Relaxed structures: Pm-3n Mo3Ge(111) on Pnma SrZnO2(001)

1 cell of Mo3Ge(111) on 2 of SrZnO2(001), with [1-10] along [010]; the film is strained by −4.1% and −4.4% in the plane and +3.8% along its normal. The learned potential PET-MAD placed the film on the substrate, for up to three pairs of terminations. DFT then relaxed up to 6 Å on each side of the interface, with the rest of the substrate held and the rest of the film rigid, and the same atoms of each slab alone.

The interface (9 Ge, 27 Mo, 32 O, 16 Sr and 16 Zn atoms), relaxed in r2SCAN+rVV10:
100
Lattice="-6.6658 0 0 -3.3329 -5.7911 0 0 0 50.4" pbc="T T F"
O -4.166 -1.383 7.412
O -0.833 -1.383 7.412
Zn -5.832 -1.854 8.11
Zn -2.499 -1.854 8.11
Sr -7.499 -4.907 8.365
Sr -4.166 -4.907 8.365
O -5.834 -3.349 9.411
O -2.501 -3.349 9.411
O -5.834 -0.368 9.735
O -2.501 -0.368 9.735
Sr -7.499 -1.889 10.849
Sr -4.166 -1.889 10.849
Zn -9.165 -4.686 10.972
Zn -5.832 -4.686 10.972
O -7.498 -4.298 11.948
O -4.165 -4.298 11.948
O -5.833 -1.505 12.836
O -2.5 -1.505 12.836
Sr -5.833 -4.008 13.867
Sr -2.5 -4.008 13.867
Zn -4.166 -1.185 13.853
Zn -0.833 -1.185 13.853
O -7.499 -5.501 15.123
O -4.166 -5.501 15.123
O -7.499 -2.606 15.295
O -4.166 -2.606 15.295
Zn -7.499 -4.08 16.564
Zn -4.166 -4.08 16.564
Sr -5.833 -1.112 16.55
Sr -2.5 -1.112 16.55
O -9.165 -4.4 17.582
O -5.833 -4.4 17.582
O -4.166 -1.391 18.495
O -0.833 -1.391 18.495
Sr -7.499 -4.679 19.526
Sr -4.166 -4.679 19.526
Zn -5.833 -1.711 19.512
Zn -2.5 -1.711 19.512
O -5.833 -3.185 20.782
O -2.5 -3.185 20.782
O -5.833 -0.29 20.954
O -2.5 -0.29 20.954
Zn -9.165 -4.606 22.223
Zn -5.833 -4.606 22.223
Sr -7.499 -1.783 22.209
Sr -4.166 -1.783 22.209
O -7.499 -4.286 23.241
O -4.166 -4.286 23.241
O -2.484 -1.495 24.093
O -5.849 -1.508 24.194
Zn -4.123 -1.105 25.095
Zn -0.88 -1.084 25.146
Sr -5.863 -3.904 25.205
Sr -2.468 -3.947 25.18
O -7.517 -5.43 26.29
O -4.192 -5.396 26.424
O -7.57 -2.498 26.609
O -4.017 -2.474 26.661
Sr -5.81 -1.199 27.702
Sr -2.624 -0.563 27.807
Zn -3.934 -3.958 27.861
Zn -7.801 -3.271 28.35
O -9.086 -4.851 28.677
O -5.706 -3.91 28.66
Mo -6.173 -3.685 30.533
Mo -8.706 -4.579 30.567
Mo -1.543 -1.992 30.761
Ge -4.377 -5.353 31.4
Mo -3.62 -0.052 32.015
Mo -3.492 -2.862 32.069
Mo -5.964 -1.563 32.07
Ge -7.683 -3.435 32.895
Mo -9.381 -5.376 33.562
Mo -5.167 -3.891 33.564
Mo -1.903 -0.944 33.607
Ge -4.37 -1.474 34.301
Mo -2.705 -3.408 35.032
Mo -6.872 -1.95 35.038
Mo -6.857 -4.861 35.056
Ge -4.361 -5.333 35.802
Mo -5.201 -2.924 36.523
Mo -2.705 -1.48 36.523
Mo -5.202 -0.032 36.525
Ge -7.702 -3.409 37.263
Mo -6.041 -5.335 37.997
Mo -3.53 -3.892 38
Mo -6.873 -1.004 38
Ge -4.368 -1.481 38.738
Mo -8.526 -4.849 39.454
Mo -6.049 -3.41 39.455
Mo -1.865 -1.977 39.457
Ge -4.369 -5.343 40.146
Mo -3.587 -2.957 40.969
Mo -6.032 -1.426 40.964
Mo -3.489 -0.067 40.969
Ge -7.701 -3.413 41.675
Mo -9.41 -5.256 42.33
Mo -5.255 -3.983 42.334
Mo -1.768 -1.004 42.332
Ge -4.372 -1.486 43.073

The strained slab of Pm-3n Mo3Ge(111) alone (9 Ge and 27 Mo atoms), relaxed in r2SCAN+rVV10:
36
Lattice="-6.6658 0 0 -3.3329 -5.7911 0 0 0 25.6" pbc="T T F"
Mo -8.579 -4.647 6.532
Mo -6.207 -3.639 6.538
Mo -1.63 -1.968 6.569
Ge -4.343 -5.335 7.176
Mo -3.454 -2.862 7.93
Mo -5.979 -1.599 7.932
Mo -3.631 -0.051 7.944
Ge -7.689 -3.428 8.791
Mo -9.383 -5.415 9.441
Mo -5.128 -3.922 9.444
Mo -1.875 -0.959 9.454
Ge -4.354 -1.503 10.172
Mo -6.836 -4.882 10.913
Mo -2.697 -3.44 10.912
Mo -6.854 -1.968 10.909
Ge -4.351 -5.361 11.678
Mo -5.184 -2.945 12.392
Mo -2.688 -1.502 12.391
Mo -5.185 -0.054 12.393
Ge -7.685 -3.43 13.132
Mo -6.024 -5.357 13.866
Mo -3.513 -3.913 13.869
Mo -6.856 -1.026 13.869
Ge -4.351 -1.503 14.607
Mo -8.509 -4.87 15.323
Mo -6.032 -3.432 15.323
Mo -1.848 -1.999 15.326
Ge -4.352 -5.364 16.015
Mo -3.571 -2.979 16.838
Mo -6.015 -1.448 16.833
Mo -3.473 -0.089 16.838
Ge -7.684 -3.434 17.544
Mo -9.393 -5.278 18.199
Mo -5.239 -4.004 18.203
Mo -1.751 -1.026 18.201
Ge -4.355 -1.508 18.942

The interface (9 Ge, 27 Mo, 32 O, 16 Sr and 16 Zn atoms), relaxed in r2SCAN+rVV10:
100
Lattice="-6.6658 0 0 -3.3329 -5.7911 0 0 0 48" pbc="T T F"
O -4.166 -1.383 6.545
O -0.833 -1.383 6.545
Zn -5.832 -1.854 7.243
Zn -2.499 -1.854 7.243
Sr -7.499 -4.907 7.498
Sr -4.166 -4.907 7.498
O -5.834 -3.349 8.544
O -2.501 -3.349 8.544
O -5.834 -0.368 8.868
O -2.501 -0.368 8.868
Sr -7.499 -1.889 9.982
Sr -4.166 -1.889 9.982
Zn -9.165 -4.686 10.105
Zn -5.832 -4.686 10.105
O -7.498 -4.298 11.082
O -4.165 -4.298 11.082
O -5.833 -1.505 11.969
O -2.5 -1.505 11.969
Sr -5.833 -4.008 13.001
Sr -2.5 -4.008 13.001
Zn -4.166 -1.185 12.986
Zn -0.833 -1.185 12.986
O -7.499 -5.501 14.256
O -4.166 -5.501 14.256
O -7.499 -2.606 14.428
O -4.166 -2.606 14.428
Zn -7.499 -4.08 15.698
Zn -4.166 -4.08 15.698
Sr -5.833 -1.112 15.683
Sr -2.5 -1.112 15.683
O -9.165 -4.4 16.715
O -5.833 -4.4 16.715
O -4.166 -1.391 17.628
O -0.833 -1.391 17.628
Zn -5.833 -1.711 18.645
Zn -2.5 -1.711 18.645
Sr -7.499 -4.679 18.66
Sr -4.166 -4.679 18.66
O -5.833 -3.185 19.915
O -2.5 -3.185 19.915
O -5.833 -0.29 20.087
O -2.5 -0.29 20.087
Sr -7.499 -1.783 21.342
Sr -4.166 -1.783 21.342
Zn -9.165 -4.606 21.357
Zn -5.833 -4.606 21.357
O -7.499 -4.286 22.374
O -4.166 -4.286 22.374
O -5.831 -1.48 23.29
O -2.493 -1.473 23.272
Sr -5.817 -3.947 24.341
Sr -2.499 -3.939 24.315
Zn -4.153 -1.102 24.257
Zn -0.838 -1.081 24.251
O -7.506 -5.426 25.541
O -4.152 -5.423 25.539
O -4.15 -2.549 25.717
O -7.505 -2.541 25.75
Sr -5.856 -0.996 26.791
Sr -2.504 -1.013 26.884
Zn -7.482 -3.942 27.091
Zn -4.083 -3.834 27.231
O -5.794 -4.599 27.846
O -9.066 -4.553 28.049
Ge -4.389 -2.174 29.269
Mo -6.179 -4.471 29.791
Mo -1.834 -2.928 29.826
Mo -8.765 -5.566 29.915
Ge -1.147 -0.476 30.564
Mo -3.619 -3.734 31.324
Mo -6.135 -2.433 31.275
Mo -3.675 -0.833 31.34
Ge -7.806 -4.262 32.098
Mo -5.299 -4.756 32.805
Mo -1.97 -1.84 32.827
Mo -6.16 -0.427 32.795
Ge -4.479 -2.333 33.522
Mo -6.966 -5.726 34.289
Mo -2.809 -4.278 34.261
Mo -6.973 -2.824 34.285
Ge -1.136 -0.417 35.026
Mo -5.301 -3.793 35.764
Mo -2.805 -2.35 35.763
Mo -5.302 -0.902 35.765
Ge -7.802 -4.278 36.504
Mo -3.628 -4.754 37.236
Mo -6.968 -1.879 37.235
Mo -2.815 -0.416 37.232
Ge -4.468 -2.35 37.988
Mo -8.611 -5.712 38.708
Mo -6.161 -4.27 38.707
Mo -1.968 -2.862 38.71
Ge -1.135 -0.421 39.321
Mo -3.668 -3.819 40.204
Mo -6.131 -2.319 40.201
Mo -3.607 -0.922 40.203
Ge -7.8 -4.277 41.058
Mo -5.363 -4.921 41.507
Mo -1.805 -1.839 41.506
Mo -6.231 -0.293 41.499

The strained slab of Pm-3n Mo3Ge(111) alone (9 Ge and 27 Mo atoms), relaxed in r2SCAN+rVV10:
36
Lattice="-6.6658 0 0 -3.3329 -5.7911 0 0 0 25.6" pbc="T T F"
Ge -4.449 -2.361 6.641
Mo -8.676 -5.62 7.347
Mo -6.186 -4.401 7.336
Mo -1.803 -2.851 7.339
Ge -1.117 -0.43 8.002
Mo -3.544 -3.755 8.744
Mo -6.107 -2.444 8.745
Mo -3.69 -0.88 8.743
Ge -7.779 -4.293 9.551
Mo -5.255 -4.785 10.247
Mo -1.946 -1.852 10.253
Mo -6.139 -0.443 10.253
Ge -4.45 -2.361 10.954
Mo -6.937 -5.744 11.715
Mo -2.786 -4.297 11.716
Mo -6.949 -2.839 11.717
Ge -1.112 -0.433 12.467
Mo -5.277 -3.809 13.205
Mo -2.781 -2.365 13.204
Mo -5.278 -0.917 13.206
Ge -7.778 -4.294 13.945
Mo -3.604 -4.77 14.676
Mo -6.944 -1.894 14.676
Mo -2.791 -0.432 14.672
Ge -4.444 -2.366 15.429
Mo -8.587 -5.728 16.149
Mo -6.138 -4.286 16.148
Mo -1.944 -2.878 16.151
Ge -1.111 -0.437 16.762
Mo -3.644 -3.834 17.645
Mo -6.108 -2.335 17.642
Mo -3.583 -0.938 17.644
Ge -7.776 -4.293 18.499
Mo -5.34 -4.937 18.947
Mo -1.781 -1.854 18.947
Mo -6.207 -0.309 18.94
